Relaxed structures from a DFT study of a free-standing (101) film of 8 cation layers cut from polar orthorhombic (Pca21) ZrO2; polar axis c, with 3 HCl taken up on each face per 37 Å² cell

They can include metastable forms, forms that only their symmetry keeps from distorting, and reference structures, such as a clean host or a free molecule. Many lattices were held, and may come from another functional. Learned potentials proposed many of the starting structures, and made any amorphous part.

A film (6 Cl, 6 H, 32 O and 16 Zr atoms), relaxed in r2SCAN+rVV10:
60
Lattice="5.0622 0 0 0 7.3253 0 0 0 32.2" pbc="T T F"
Cl 1.484 4.427 7.017
Cl 1.705 0.838 7.312
H 4.299 7.236 7.274
O 4.43 6.818 8.134
H 3.562 6.461 8.478
Cl 4.037 3.109 8.873
Zr 1.358 4.159 9.36
Zr 0.921 0.143 9.534
O 2.407 6.016 9.511
O 1.582 2.133 9.96
O 0.035 5.467 10.299
O 4.372 0.586 10.783
Zr 3.174 2.116 11.23
H 4.968 4.2 11.294
O 2.319 4.15 11.357
Zr 3.401 6.003 11.455
O 1.964 0.206 11.593
O 4.783 3.519 11.987
O 4.651 6.394 13.102
O 2.582 2.117 13.196
Zr 1.308 3.776 13.393
O 2.288 5.643 13.432
Zr 1.157 0.281 13.529
O 0.176 2.01 13.935
O 0.225 4.49 15.002
Zr 3.694 5.731 15.027
O 2.459 0.279 15.098
O 2.631 3.706 15.207
Zr 3.718 1.925 15.285
O 4.956 0.024 15.589
O 2.648 5.7 16.815
O 4.813 2.576 16.873
Zr 1.343 3.88 16.925
O 2.377 1.835 17.095
Zr 1.326 7.304 17.156
O 0.22 5.496 17.602
O 2.403 3.869 18.69
O 0.211 0.653 18.759
Zr 3.708 1.966 18.752
O 2.632 7.204 18.903
Zr 3.764 5.454 19.015
O 4.811 3.569 19.484
O 2.513 1.891 20.368
O 4.782 6.109 20.646
Zr 1.359 0.069 20.676
Zr 1.351 3.512 20.798
O 2.317 5.388 20.763
O 0.25 1.706 21.47
O 2.763 0.084 22.225
O 2.88 3.438 22.364
O 0.346 4.355 22.452
Zr 3.59 5.449 22.486
Zr 3.776 1.706 22.832
H 0.577 3.992 23.333
Cl 0.209 7.021 23.661
O 0.119 2.696 24.396
H 0.967 2.251 24.703
Cl 2.841 5.162 24.77
Cl 2.666 1.476 25.096
H 4.66 2.919 25.183

A film (6 Cl, 6 H, 32 O and 16 Zr atoms), relaxed in r2SCAN+rVV10:
60
Lattice="5.0622 0 0 0 7.3253 0 0 0 32" pbc="T T F"
H 1.741 0.655 6.996
Cl 1.995 4.037 7.379
H 2.268 1.998 7.627
Cl 4.872 6.841 7.618
O 2.15 1.032 7.789
H 3.265 6.13 8.722
Cl 4.535 2.645 8.926
O 2.65 6.057 9.493
Zr 1.141 0.308 9.669
Zr 1.366 4.114 9.767
O 2.014 2.122 10.191
O 0.253 5.726 10.201
O 4.79 0.612 11.15
O 2.563 4.252 11.421
Zr 3.593 2.211 11.543
Zr 3.779 5.923 11.526
O 2.321 0.087 11.692
O 5.062 3.7 11.687
O 2.386 2.294 13.208
O 4.981 6.019 13.171
Zr 1.177 3.98 13.343
Zr 1.212 0.305 13.415
O 4.912 1.863 13.527
O 2.432 5.617 13.591
O 2.479 0.428 15.016
O 4.992 4.109 14.979
Zr 3.724 2.086 15.183
Zr 3.713 5.733 15.193
O 5.006 0.03 15.415
O 2.473 3.721 15.374
O 4.982 2.244 16.806
O 2.469 5.867 16.828
Zr 1.217 0.168 17.028
Zr 1.236 3.861 17.026
O 2.454 1.831 17.163
O 5.036 5.505 17.263
O 2.565 3.958 18.595
Zr 3.749 1.965 18.739
O 0.163 0.5 18.771
Zr 3.818 5.577 18.921
O 2.673 7.306 19.001
O 0.028 3.516 19.059
O 0.134 5.799 20.403
O 2.776 2.228 20.54
Zr 1.464 0.038 20.675
Zr 1.217 3.735 20.713
O 2.569 5.32 20.786
O 0.413 1.662 21.318
O 3.198 0.126 21.953
O 4.7 3.916 22.037
Zr 3.816 2.018 22.483
Zr 3.599 5.497 22.594
O 2.296 3.609 22.701
Cl 0.81 6.53 23.245
H 1.662 3.462 23.441
O 0.359 2.628 24.19
Cl 2.957 1.28 24.727
H 0.876 1.949 24.672
H 4.925 3.158 24.844
Cl 3.495 5.05 25.004

A film (6 Cl, 6 H, 32 O and 16 Zr atoms), relaxed in r2SCAN+rVV10:
60
Lattice="5.0622 0 0 0 7.3253 0 0 0 31.7" pbc="T T F"
Cl 1.673 3.98 6.982
H 2.067 1.878 7.227
Cl 4.788 7.004 7.322
H 3.137 0.696 7.366
O 2.212 0.973 7.577
H 3.283 6.049 8.407
Cl 4.214 3.007 8.727
O 2.646 5.966 9.158
Zr 1.156 0.25 9.404
Zr 1.354 4.083 9.414
O 0.26 5.7 9.89
O 1.797 2.125 9.985
O 4.592 0.604 10.637
O 2.452 4.267 11.164
Zr 3.768 5.88 11.198
Zr 3.541 2.225 11.253
O 2.207 0.012 11.379
O 4.912 3.776 11.48
O 2.319 2.27 12.924
O 4.915 6.077 12.869
Zr 1.163 3.992 13.026
Zr 1.227 0.284 13.176
O 4.832 1.784 13.16
O 2.372 5.634 13.354
O 4.982 4.092 14.662
O 2.519 0.425 14.758
Zr 3.743 2.098 14.882
Zr 3.723 5.735 14.902
O 5.051 0.023 15.126
O 2.483 3.716 15.085
O 4.997 2.245 16.506
O 2.488 5.858 16.55
Zr 1.248 0.166 16.748
Zr 1.262 3.859 16.743
O 2.467 1.842 16.883
O 5.051 5.498 16.964
O 2.581 3.961 18.32
Zr 3.775 1.965 18.445
O 0.187 0.502 18.481
Zr 3.846 5.576 18.632
O 2.699 7.307 18.71
O 0.05 3.517 18.766
O 0.174 5.798 20.102
O 2.808 2.227 20.25
Zr 1.498 0.041 20.39
Zr 1.251 3.738 20.416
O 2.605 5.324 20.5
O 0.447 1.666 21.028
O 3.233 0.128 21.663
O 4.733 3.923 21.743
Zr 3.849 2.024 22.189
Zr 3.629 5.499 22.309
O 2.328 3.612 22.408
Cl 0.844 6.532 22.954
H 1.692 3.463 23.145
O 0.394 2.637 23.9
Cl 2.993 1.283 24.434
H 0.909 1.958 24.384
H 4.96 3.169 24.551
Cl 3.527 5.049 24.718
